Relaxed structures from a DFT study of Ta(NtBu)(NEt2)3 adsorbed on W(110), with half a layer of O in threefold hollows (2×1)

They can include metastable forms and reference structures, such as a clean host or a free molecule. Learned potentials proposed many of the starting structures, and made any amorphous part.

The free adsorbate (C16H39N4Ta), relaxed in rev-vdW-DF2:
60
C16H39N4Ta
Ta 0.017 -0.111 -0.13
C -0.666 1.675 3.408
C -1.401 1.784 2.06
C -2.856 1.307 2.226
C -1.386 3.249 1.588
N -0.738 0.955 1.089
H -0.676 0.636 3.768
H -1.144 2.312 4.169
H 0.382 1.99 3.296
H -3.386 1.912 2.979
H -2.875 0.255 2.544
H -3.396 1.388 1.271
H -1.902 3.348 0.622
H -0.351 3.6 1.463
H -1.889 3.901 2.319
C 2.039 -1.358 3.103
C 0.862 -1.884 2.278
N 0.958 -1.588 0.848
C 2.026 -2.297 0.137
C 1.874 -3.82 0.117
H 2.133 -0.269 2.976
H 2.991 -1.823 2.808
H 1.883 -1.572 4.171
H -0.07 -1.432 2.646
H 0.76 -2.975 2.435
H 3.02 -2.032 0.551
H 2.045 -1.934 -0.907
H 1.98 -4.252 1.122
H 2.652 -4.269 -0.519
H 0.89 -4.113 -0.276
C -1.978 -3.305 -1.088
C -1.195 -2.23 -1.845
N -1.406 -0.874 -1.34
C -2.742 -0.345 -1.618
C -2.727 1.154 -1.897
H -1.776 -4.305 -1.501
H -3.061 -3.125 -1.154
H -1.693 -3.299 -0.025
H -1.46 -2.266 -2.923
H -0.118 -2.474 -1.794
H -3.15 -0.87 -2.504
H -3.44 -0.557 -0.784
H -2.1 1.378 -2.773
H -3.746 1.524 -2.089
H -2.318 1.703 -1.036
C 0.991 3.44 -1.754
C 1.713 2.387 -0.908
N 1.297 1.013 -1.191
C 1.721 0.491 -2.491
C 3.235 0.317 -2.643
H 1.32 4.451 -1.47
H -0.096 3.373 -1.599
H 1.193 3.317 -2.828
H 1.514 2.58 0.155
H 2.806 2.493 -1.044
H 1.233 -0.49 -2.646
H 1.339 1.128 -3.315
H 3.47 -0.155 -3.609
H 3.76 1.281 -2.611
H 3.638 -0.314 -1.837

The free adsorbate (C16H39N4Ta), relaxed in vdW-DF2:
60
C16H39N4Ta
Ta 0.029 -0.114 -0.114
C -0.668 1.689 3.457
C -1.396 1.819 2.091
C -2.874 1.368 2.245
C -1.347 3.297 1.619
N -0.734 0.972 1.112
H -0.702 0.656 3.811
H -1.137 2.328 4.21
H 0.38 1.982 3.356
H -3.392 1.978 2.99
H -2.919 0.322 2.559
H -3.402 1.462 1.293
H -1.848 3.407 0.654
H -0.311 3.627 1.507
H -1.842 3.952 2.342
C 2.078 -1.275 3.141
C 0.918 -1.888 2.329
N 0.993 -1.62 0.872
C 2.049 -2.381 0.158
C 1.823 -3.909 0.11
H 2.104 -0.192 3.003
H 3.046 -1.683 2.84
H 1.946 -1.485 4.206
H -0.026 -1.479 2.691
H 0.879 -2.97 2.511
H 3.037 -2.175 0.594
H 2.1 -2.01 -0.872
H 1.866 -4.355 1.105
H 2.601 -4.38 -0.497
H 0.851 -4.146 -0.326
C -1.962 -3.365 -1.236
C -1.21 -2.216 -1.941
N -1.43 -0.885 -1.329
C -2.8 -0.352 -1.546
C -2.806 1.136 -1.938
H -1.75 -4.321 -1.724
H -3.042 -3.205 -1.267
H -1.656 -3.431 -0.189
H -1.502 -2.182 -3.001
H -0.137 -2.442 -1.931
H -3.276 -0.927 -2.351
H -3.419 -0.495 -0.651
H -2.24 1.293 -2.86
H -3.832 1.482 -2.095
H -2.357 1.747 -1.153
C 0.882 3.46 -1.748
C 1.705 2.429 -0.945
N 1.325 1.02 -1.211
C 1.8 0.494 -2.515
C 3.326 0.271 -2.597
H 1.202 4.476 -1.498
H -0.18 3.365 -1.513
H 1.007 3.328 -2.825
H 1.566 2.614 0.121
H 2.772 2.577 -1.152
H 1.297 -0.462 -2.704
H 1.485 1.156 -3.334
H 3.59 -0.171 -3.561
H 3.876 1.209 -2.501
H 3.662 -0.4 -1.803
